Relaxed structures: C2/m SrBi2O4(100) on R-3 Ba2BiSbO6(10-14)

2 cells of SrBi2O4(100) on 1 of Ba2BiSbO6(10-14), with [001] along [1-210]; the film is strained by +0.5% and −1.5% in the plane and +0.7% along its normal. The learned potential PET-MAD placed the film on the substrate, for up to three pairs of terminations. DFT then relaxed up to 6 Å on each side of the interface, with the rest of the substrate held and the rest of the film rigid, and the same atoms of each slab alone.

The interface (12 Ba, 22 Bi, 68 O, 6 Sb and 8 Sr atoms), relaxed in r2SCAN+rVV10:
116
Lattice="6.0659 0 0 0 8.5422 0 0 0 50.4" pbc="T T F"
O 0.736 4.128 7.361
O 4.372 8.415 7.385
Bi 2.575 4.116 8.228
Ba 5.756 1.985 8.353
Ba 5.702 6.211 8.39
O 2.7 1.833 8.605
O 2.851 6.399 8.634
Sb 2.926 8.392 8.611
O 1.05 8.336 9.184
O 4.803 3.992 9.904
O 1.66 4.204 10.208
O 3.954 8.436 10.27
Ba 2.998 2.089 11.448
Sb 6.058 4.117 11.391
O 5.865 6.109 11.399
Bi 6.021 8.407 11.43
O 0.227 2.135 11.472
Ba 3.03 6.146 11.454
O 4.528 3.924 12.678
O 1.783 8.226 12.88
O 1.25 4.332 12.963
O 4.571 0.093 13.165
O 2.745 1.868 14.405
Ba 0 2.033 14.416
Bi 3.033 4.162 14.425
Ba 0 6.291 14.434
O 3.321 6.456 14.445
Sb 3.033 8.433 14.425
O 1.495 8.231 15.685
O 4.816 3.991 15.887
O 4.283 0.098 15.97
O 1.538 4.4 16.172
Ba 3.033 2.056 17.441
Sb 0 4.198 17.432
O 5.778 6.175 17.412
Ba 3.033 6.34 17.423
Bi 0 8.469 17.432
O 0.288 2.221 17.452
O 4.528 3.996 18.692
O 1.783 8.299 18.894
O 1.25 4.405 18.977
O 4.571 0.165 19.179
Ba 0.03 2.011 20.386
O 2.812 1.965 20.358
Bi 3.088 4.225 20.428
Ba 6.059 6.485 20.38
O 3.222 6.524 20.459
Sb 3.042 8.521 20.468
O 5.131 4.195 21.61
O 1.348 8.447 21.606
O 4.293 0.105 21.959
O 2.052 4.292 22.722
O 0.343 2.264 23.205
Sb 0.167 4.245 23.217
O 0.206 6.232 23.153
Bi 0.435 8.521 23.548
Ba 3.381 2.13 23.621
Ba 3.427 6.41 23.556
O 2.287 8.505 24.403
O 4.905 4.235 24.571
O 2.76 2.137 26.587
O 2.763 6.378 26.622
Bi 0.576 2.126 26.69
Bi 0.584 6.391 26.69
O 1.281 4.257 26.975
Bi 3.393 8.528 27.029
Bi 3.468 4.258 27.129
O 1.246 8.53 27.182
O 6.025 2.184 28.625
O 6.02 6.334 28.62
O 3.411 8.534 29.07
O 3.343 4.255 29.154
Sr 0.98 4.26 29.793
Sr 1 8.534 29.777
Sr 4.175 2.114 30.332
Sr 4.174 6.399 30.329
O 1.77 2.116 30.95
O 1.77 6.413 30.949
O 5.212 4.251 31.489
O 5.212 8.522 31.489
Bi 1.668 2.139 32.957
Bi 1.668 6.41 32.957
O 3.839 2.123 33.107
O 2.372 4.268 33.135
O 3.839 6.394 33.107
O 2.372 8.539 33.135
Bi 4.508 4.252 33.41
Bi 4.508 8.523 33.41
Bi 1.325 4.265 36.321
Bi 1.325 8.536 36.321
O 1.996 2.126 36.623
O 3.462 4.25 36.592
O 1.996 6.397 36.623
O 3.462 8.521 36.592
Bi 4.167 2.104 36.769
Bi 4.167 6.375 36.769
O 0.623 4.264 38.24
O 0.623 8.535 38.24
O 4.074 2.109 38.785
O 4.074 6.381 38.785
Sr 1.671 2.12 39.408
Sr 1.671 6.391 39.408
Sr 4.853 4.251 39.949
Sr 4.853 8.522 39.949
O 2.442 4.253 40.577
O 2.442 8.524 40.577
O 5.915 2.117 41.111
O 5.915 6.388 41.111
Bi 2.385 4.25 42.59
Bi 2.385 8.521 42.59
O 3.09 2.115 42.714
O 4.552 4.25 42.702
O 3.09 6.386 42.714
O 4.552 8.521 42.702
Bi 5.213 2.116 43.016
Bi 5.213 6.387 43.016

The strained slab of C2/m SrBi2O4(100) alone (16 Bi, 32 O and 8 Sr atoms), relaxed in r2SCAN+rVV10:
56
Lattice="6.0659 0 0 0 8.5422 0 0 0 30.24" pbc="T T F"
Bi 0.664 2.125 6.953
Bi 0.664 6.396 6.953
O 2.774 2.124 7.292
O 1.307 4.26 7.3
O 2.774 6.396 7.292
O 1.307 8.531 7.3
Bi 3.481 4.26 7.426
Bi 3.481 8.531 7.426
O 5.977 2.125 8.839
O 5.977 6.396 8.839
O 3.406 4.26 9.432
O 3.406 8.531 9.432
Sr 0.986 4.263 10.025
Sr 0.986 8.534 10.025
Sr 4.171 2.123 10.589
Sr 4.171 6.394 10.589
O 1.758 2.131 11.2
O 1.758 6.402 11.2
O 5.225 4.253 11.743
O 5.225 8.524 11.743
Bi 1.681 2.141 13.211
Bi 1.681 6.412 13.211
O 3.852 2.125 13.362
O 2.384 4.27 13.39
O 3.852 6.396 13.362
O 2.384 8.541 13.39
Bi 4.521 4.254 13.664
Bi 4.521 8.525 13.664
Bi 1.338 4.267 16.575
Bi 1.338 8.538 16.575
O 3.475 4.252 16.847
O 3.475 8.523 16.847
O 2.009 2.128 16.877
O 2.009 6.399 16.877
Bi 4.18 2.106 17.024
Bi 4.18 6.377 17.024
O 0.636 4.266 18.495
O 0.636 8.537 18.495
O 4.086 2.111 19.039
O 4.086 6.383 19.039
Sr 1.684 2.122 19.663
Sr 1.684 6.393 19.663
Sr 4.866 4.253 20.204
Sr 4.866 8.524 20.204
O 2.455 4.255 20.831
O 2.455 8.527 20.831
O 5.928 2.119 21.366
O 5.928 6.39 21.366
Bi 2.398 4.252 22.844
Bi 2.398 8.523 22.844
O 3.103 2.117 22.968
O 4.565 4.252 22.956
O 3.103 6.388 22.968
O 4.565 8.524 22.956
Bi 5.226 2.118 23.271
Bi 5.226 6.389 23.271

The interface (12 Ba, 22 Bi, 68 O, 6 Sb and 8 Sr atoms), relaxed in r2SCAN+rVV10:
116
Lattice="6.0659 0 0 0 8.5422 0 0 0 50.4" pbc="T T F"
O 5.396 4.119 7.273
O 1.695 8.339 7.317
Bi 3.547 4.129 8.115
Ba 0.396 2.036 8.356
Ba 0.324 6.267 8.358
O 3.193 1.845 8.547
O 3.432 6.407 8.539
Sb 3.156 8.389 8.531
O 5.016 8.485 9.148
O 4.513 4.008 10.033
O 1.39 4.275 10.041
O 2.099 8.314 10.168
Ba 3.041 2.074 11.386
O 0.227 2.156 11.406
Sb 6.047 4.146 11.384
Ba 3.047 6.1 11.388
O 5.822 6.135 11.425
Bi 0.089 8.407 11.416
O 4.528 3.924 12.669
O 1.783 8.226 12.871
O 1.25 4.332 12.954
O 4.571 0.093 13.156
O 2.745 1.868 14.396
Ba 0 2.033 14.407
Bi 3.033 4.162 14.416
Ba 0 6.291 14.425
O 3.321 6.456 14.436
Sb 3.033 8.433 14.416
O 1.495 8.231 15.676
O 4.816 3.991 15.878
O 4.283 0.098 15.961
O 1.538 4.4 16.163
Ba 3.033 2.056 17.432
O 0.288 2.221 17.444
Sb 0 4.198 17.423
O 5.778 6.175 17.403
Ba 3.033 6.34 17.414
Bi 0 8.469 17.423
O 4.528 3.996 18.683
O 1.783 8.299 18.885
O 1.25 4.405 18.968
O 4.571 0.165 19.17
O 2.809 1.942 20.412
Ba 6.064 2.004 20.428
Bi 2.92 4.225 20.418
O 3.253 6.494 20.408
Ba 6.052 6.535 20.423
Sb 3.048 8.49 20.453
O 0.93 4.312 21.654
O 4.582 0.074 21.786
O 1.639 8.371 21.8
O 4.016 4.171 22.816
O 5.91 2.258 23.225
O 5.717 6.236 23.223
Sb 5.906 4.25 23.261
Ba 2.623 2.074 23.614
Ba 2.672 6.375 23.569
Bi 5.608 8.506 23.638
O 3.776 8.507 24.549
O 1.216 4.298 24.559
O 2.172 2.115 26.669
O 2.176 6.374 26.721
Bi 0.001 2.151 26.779
Bi 0.008 6.331 26.782
O 0.687 8.517 26.993
Bi 2.821 4.243 27.154
Bi 2.875 8.513 27.197
O 0.677 4.239 27.353
O 5.446 2.049 28.715
O 5.443 6.433 28.715
O 2.856 4.234 29.182
O 2.736 8.517 29.242
Sr 0.419 4.242 29.9
Sr 0.391 8.513 29.867
Sr 3.592 2.091 30.422
Sr 3.591 6.385 30.418
O 1.186 2.119 31.051
O 1.187 6.371 31.051
O 4.629 4.231 31.588
O 4.629 8.503 31.588
Bi 1.085 2.119 33.057
Bi 1.085 6.391 33.057
O 3.256 2.103 33.207
O 1.789 4.249 33.235
O 3.256 6.374 33.207
O 1.789 8.52 33.235
Bi 3.925 4.233 33.509
Bi 3.925 8.504 33.509
Bi 0.742 4.245 36.42
Bi 0.742 8.516 36.42
O 1.413 2.107 36.722
O 2.879 4.231 36.692
O 1.413 6.378 36.722
O 2.879 8.502 36.692
Bi 3.584 2.084 36.869
Bi 3.584 6.356 36.869
O 0.04 4.245 38.34
O 0.04 8.516 38.34
O 3.491 2.09 38.884
O 3.491 6.361 38.884
Sr 1.088 2.1 39.508
Sr 1.088 6.372 39.508
Sr 4.27 4.232 40.049
Sr 4.27 8.503 40.049
O 1.859 4.234 40.676
O 1.859 8.505 40.676
O 5.332 2.097 41.211
O 5.332 6.368 41.211
Bi 1.803 4.231 42.689
Bi 1.803 8.502 42.689
O 2.507 2.095 42.813
O 3.969 4.231 42.801
O 2.507 6.366 42.813
O 3.969 8.502 42.801
Bi 4.63 2.096 43.116
Bi 4.63 6.367 43.116
